Relaxed surfaces of MnIr5 (C2/m)

Miller indices refer to the conventional cell with roughly a = 4.7 Å, b = 8.1 Å, c = 4.7 Å, beta = 109.5°. A slab's termination, or an adsorbate's site, needn't be the most stable one. Unless it was free, the lattice is the bulk crystal's, which may come from another functional.

A (001) slab with H added as an adsorbate (HIr40Mn8, net moment 0.1 μB), relaxed in RPBE with the first 24 atoms held:
49
Lattice="8.1898 0 0 0 9.4645 0 0 0 21.013" pbc="T T F"
Ir 0 0.003 5.992
Ir 1.351 2.362 5.969
Ir 4.095 2.371 5.992
Ir 6.838 2.362 5.969
Ir 0 4.736 5.992
Ir 2.748 4.724 5.973
Ir 5.442 4.724 5.973
Ir 1.351 7.094 5.969
Ir 4.095 7.104 5.992
Ir 6.838 7.094 5.969
Ir 2.748 9.456 5.973
Ir 5.442 9.456 5.973
Mn 0 1.599 8.124
Ir 2.731 1.596 8.137
Ir 5.458 1.596 8.137
Ir 1.364 3.945 8.137
Mn 4.095 3.942 8.149
Ir 6.826 3.945 8.137
Mn 0 6.331 8.124
Ir 2.731 6.328 8.137
Ir 5.458 6.328 8.137
Ir 1.364 8.677 8.137
Mn 4.095 8.674 8.149
Ir 6.826 8.677 8.137
Ir 1.346 0.78 10.346
Ir 4.094 0.797 10.34
Ir 2.752 3.149 10.344
Ir 5.446 3.146 10.348
Ir -0.001 3.164 10.333
Ir 1.347 5.514 10.346
Ir 4.1 5.528 10.346
Ir 6.841 5.513 10.343
Ir 0.002 7.897 10.331
Ir 2.754 7.879 10.34
Ir 5.443 7.879 10.341
Ir 6.841 0.79 10.352
Ir 1.36 2.354 12.534
Ir 2.732 4.68 12.534
Ir 1.334 7.096 12.536
Ir 6.864 7.115 12.535
Ir 2.75 9.408 12.535
Ir 5.437 9.403 12.536
Ir 6.859 2.335 12.565
Ir 5.422 4.69 12.567
Mn 4.083 2.34 12.678
Mn 0.017 4.717 12.716
Mn 4.103 7.075 12.674
Mn 0.002 9.443 12.707
H 6.421 3.696 13.71
